Relaxed crystal structures

CoNi2Ir5 (P-4m2), relaxed in r2SCAN:
{"group": "P-4m2", "cell": {"a": 3.717, "c": 7.528}, "sites": [["Co", "1a", 0, 0, 0], ["Ni", "2g", 0, 0.5, 0.753], ["Ir", "2g", 0, 0.5, 0.2454], ["Ir", "1b", 0.5, 0.5, 0], ["Ir", "1c", 0.5, 0.5, 0.5], ["Ir", "1d", 0, 0, 0.5]]}

Co2Ni8OsPt9 (I4/m), relaxed in r2SCAN:
{"group": "I4/m", "cell": {"a": 8.544, "c": 7.194}, "sites": [["Os", "2a", 0, 0, 0], ["Pt", "2b", 0, 0, 0.5], ["Pt", "8h", 0.2978, 0.9019, 0], ["Pt", "8h", 0.3985, 0.2013, 0], ["Co", "4d", 0, 0.5, 0.25], ["Ni", "16i", 0.1997, 0.0969, 0.2487]]}

CoNi2OsIr4Pt2 (P4/mmm), relaxed in r2SCAN:
{"group": "P4/mmm", "cell": {"a": 2.704, "c": 18.416}, "sites": [["Os", "1a", 0, 0, 0], ["Ir", "2h", 0.5, 0.5, 0.1032], ["Ir", "2g", 0, 0, 0.2094], ["Ni", "2h", 0.5, 0.5, 0.302], ["Pt", "2g", 0, 0, 0.4011], ["Co", "1d", 0.5, 0.5, 0.5]]}

CoNi2OsIr2Pt4 (P4/mmm), relaxed in r2SCAN:
{"group": "P4/mmm", "cell": {"a": 2.714, "c": 18.616}, "sites": [["Os", "1a", 0, 0, 0], ["Ir", "2h", 0.5, 0.5, 0.0998], ["Pt", "2g", 0, 0, 0.2096], ["Ni", "2h", 0.5, 0.5, 0.3052], ["Pt", "2g", 0, 0, 0.402], ["Co", "1d", 0.5, 0.5, 0.5]]}

CoNi2Os2Pt4 (I4/mmm), relaxed in r2SCAN:
{"group": "I4/mmm", "cell": {"a": 2.709, "c": 33.383}, "sites": [["Co", "2a", 0, 0, 0], ["Pt", "4e", 0, 0, 0.4456], ["Ni", "4e", 0, 0, 0.1084], ["Pt", "4e", 0, 0, 0.3372], ["Os", "4e", 0, 0, 0.2233]]}

CoNi2OsIr2Pt4 (P4mm), relaxed in r2SCAN:
{"group": "P4mm", "cell": {"a": 2.714, "c": 18.597}, "sites": [["Os", "1a", 0, 0, 0], ["Ir", "1b", 0.5, 0.5, 0.0996], ["Pt", "1a", 0, 0, 0.2104], ["Co", "1b", 0.5, 0.5, 0.3081], ["Pt", "1a", 0, 0, 0.4056], ["Ni", "1b", 0.5, 0.5, 0.503], ["Pt", "1a", 0, 0, 0.5991], ["Ni", "1b", 0.5, 0.5, 0.6941], ["Pt", "1a", 0, 0, 0.79], ["Ir", "1b", 0.5, 0.5, 0.9]]}

CoNi2OsRhIr2Pt3 (P4mm), relaxed in r2SCAN:
{"group": "P4mm", "cell": {"a": 2.704, "c": 18.532}, "sites": [["Os", "1a", 0, 0, 0], ["Ir", "1b", 0.5, 0.5, 0.0996], ["Pt", "1a", 0, 0, 0.2112], ["Co", "1b", 0.5, 0.5, 0.3097], ["Pt", "1a", 0, 0, 0.4082], ["Ni", "1b", 0.5, 0.5, 0.5061], ["Pt", "1a", 0, 0, 0.6027], ["Ni", "1b", 0.5, 0.5, 0.6996], ["Rh", "1a", 0, 0, 0.7924], ["Ir", "1b", 0.5, 0.5, 0.8974]]}

CoNi2OsRh2Pt4 (P4mm), relaxed in r2SCAN:
{"group": "P4mm", "cell": {"a": 2.704, "c": 18.58}, "sites": [["Os", "1a", 0, 0, 0], ["Rh", "1b", 0.5, 0.5, 0.099], ["Pt", "1a", 0, 0, 0.2095], ["Co", "1b", 0.5, 0.5, 0.3068], ["Pt", "1a", 0, 0, 0.405], ["Ni", "1b", 0.5, 0.5, 0.5028], ["Pt", "1a", 0, 0, 0.5994], ["Ni", "1b", 0.5, 0.5, 0.6951], ["Pt", "1a", 0, 0, 0.7908], ["Rh", "1b", 0.5, 0.5, 0.9007]]}

CoNi2OsRh2Pt3 (I4mm), relaxed in r2SCAN:
{"group": "I4mm", "cell": {"a": 2.695, "c": 33.221}, "sites": [["Os", "2a", 0, 0, 0], ["Rh", "2a", 0, 0, 0.5554], ["Pt", "2a", 0, 0, 0.1174], ["Co", "2a", 0, 0, 0.6721], ["Pt", "2a", 0, 0, 0.2274], ["Ni", "2a", 0, 0, 0.7822], ["Pt", "2a", 0, 0, 0.3359], ["Ni", "2a", 0, 0, 0.8899], ["Rh", "2a", 0, 0, 0.4438]]}

CoNi2Rh2IrPt4 (P4mm), relaxed in PBEsol:
{"group": "P4mm", "cell": {"a": 2.69, "c": 18.421}, "sites": [["Ir", "1a", 0, 0, 0], ["Rh", "1b", 0.5, 0.5, 0.101], ["Pt", "1a", 0, 0, 0.2102], ["Co", "1b", 0.5, 0.5, 0.3072], ["Pt", "1a", 0, 0, 0.4039], ["Ni", "1b", 0.5, 0.5, 0.5019], ["Pt", "1a", 0, 0, 0.5984], ["Ni", "1b", 0.5, 0.5, 0.6943], ["Pt", "1a", 0, 0, 0.7909], ["Rh", "1b", 0.5, 0.5, 0.899]]}

CoNi2OsRhPt4 (I4mm), relaxed in r2SCAN:
{"group": "I4mm", "cell": {"a": 2.706, "c": 33.362}, "sites": [["Os", "2a", 0, 0, 0], ["Rh", "2a", 0, 0, 0.5538], ["Pt", "2a", 0, 0, 0.1158], ["Co", "2a", 0, 0, 0.6699], ["Pt", "2a", 0, 0, 0.2246], ["Ni", "2a", 0, 0, 0.779], ["Pt", "2a", 0, 0, 0.3324], ["Ni", "2a", 0, 0, 0.8856], ["Pt", "2a", 0, 0, 0.4407]]}

CoNi2OsRh2IrPt3 (P4mm), relaxed in r2SCAN:
{"group": "P4mm", "cell": {"a": 2.696, "c": 18.549}, "sites": [["Os", "1a", 0, 0, 0], ["Rh", "1b", 0.5, 0.5, 0.0987], ["Pt", "1a", 0, 0, 0.2094], ["Ni", "1b", 0.5, 0.5, 0.3052], ["Pt", "1a", 0, 0, 0.4033], ["Co", "1b", 0.5, 0.5, 0.5029], ["Pt", "1a", 0, 0, 0.6011], ["Ni", "1b", 0.5, 0.5, 0.7001], ["Ir", "1a", 0, 0, 0.7913], ["Rh", "1b", 0.5, 0.5, 0.8973]]}

CoNi2OsRhIr2Pt3 (P4mm), relaxed in PBEsol:
{"group": "P4mm", "cell": {"a": 2.686, "c": 18.369}, "sites": [["Os", "1a", 0, 0, 0], ["Rh", "1b", 0.5, 0.5, 0.1001], ["Pt", "1a", 0, 0, 0.2096], ["Ni", "1b", 0.5, 0.5, 0.3066], ["Pt", "1a", 0, 0, 0.4047], ["Co", "1b", 0.5, 0.5, 0.5019], ["Pt", "1a", 0, 0, 0.5988], ["Ni", "1b", 0.5, 0.5, 0.6975], ["Ir", "1a", 0, 0, 0.7902], ["Ir", "1b", 0.5, 0.5, 0.8958]]}

Co4Ni15OsPt20 (I4/m), relaxed in PBEsol:
{"group": "I4/m", "cell": {"a": 11.979, "c": 7.222}, "sites": [["Os", "2a", 0, 0, 0], ["Ni", "2b", 0, 0, 0.5], ["Ni", "4c", 0, 0.5, 0], ["Ni", "8h", 0.1987, 0.9009, 0], ["Ni", "8h", 0.3007, 0.0998, 0], ["Ni", "8h", 0.3993, 0.2982, 0], ["Co", "8h", 0.3992, 0.8021, 0], ["Pt", "16i", 0.1511, 0.0507, 0.2537], ["Pt", "16i", 0.3502, 0.9504, 0.2506], ["Pt", "8f", 0.25, 0.25, 0.25]]}

Co4Ni16OsPt19 (I4/m), relaxed in r2SCAN:
{"group": "I4/m", "cell": {"a": 12.096, "c": 7.196}, "sites": [["Os", "2a", 0, 0, 0], ["Pt", "2b", 0, 0, 0.5], ["Pt", "4c", 0, 0.5, 0], ["Pt", "8h", 0.1989, 0.9018, 0], ["Pt", "8h", 0.2993, 0.0999, 0], ["Pt", "8h", 0.4, 0.3006, 0], ["Pt", "8h", 0.4013, 0.8008, 0], ["Ni", "16i", 0.1477, 0.0511, 0.2485], ["Ni", "16i", 0.3495, 0.9474, 0.2498], ["Co", "8f", 0.25, 0.25, 0.25]]}

Co4Ni16OsPt19 (I-4), relaxed in r2SCAN:
{"group": "I-4", "cell": {"a": 12.134, "c": 7.148}, "sites": [["Os", "2a", 0, 0, 0], ["Pt", "2b", 0, 0, 0.5], ["Pt", "4f", 0, 0.5, -0.0003], ["Pt", "8g", 0.1991, 0.9007, 0], ["Pt", "8g", 0.3001, 0.1003, 0.0001], ["Pt", "8g", 0.3989, 0.2998, 0.0001], ["Pt", "8g", 0.4007, 0.801, -0.0011], ["Co", "8g", 0.1482, 0.0493, 0.2483], ["Ni", "8g", 0.1472, 0.049, 0.7514], ["Ni", "8g", 0.3493, 0.9499, 0.2499], ["Ni", "8g", 0.35, 0.9496, 0.7503], ["Ni", "8g", 0.2496, 0.2493, 0.25]]}

Co4Ni16OsPt19 (I4), relaxed in r2SCAN:
{"group": "I4", "cell": {"a": 12.088, "c": 7.203}, "sites": [["Os", "2a", 0, 0, 0.002], ["Pt", "2a", 0, 0, 0.5049], ["Pt", "4b", 0, 0.5, 0], ["Pt", "8c", 0.1984, 0.9004, -0.0008], ["Pt", "8c", 0.2993, 0.1004, -0.0004], ["Pt", "8c", 0.3993, 0.3007, 0.0011], ["Pt", "8c", 0.4008, 0.8003, -0.0008], ["Ni", "8c", 0.147, 0.0485, 0.2485], ["Ni", "8c", 0.1486, 0.0482, 0.7519], ["Co", "8c", 0.3496, 0.9489, 0.2498], ["Ni", "8c", 0.3499, 0.9501, 0.7501], ["Ni", "8c", 0.2489, 0.2491, 0.25]]}
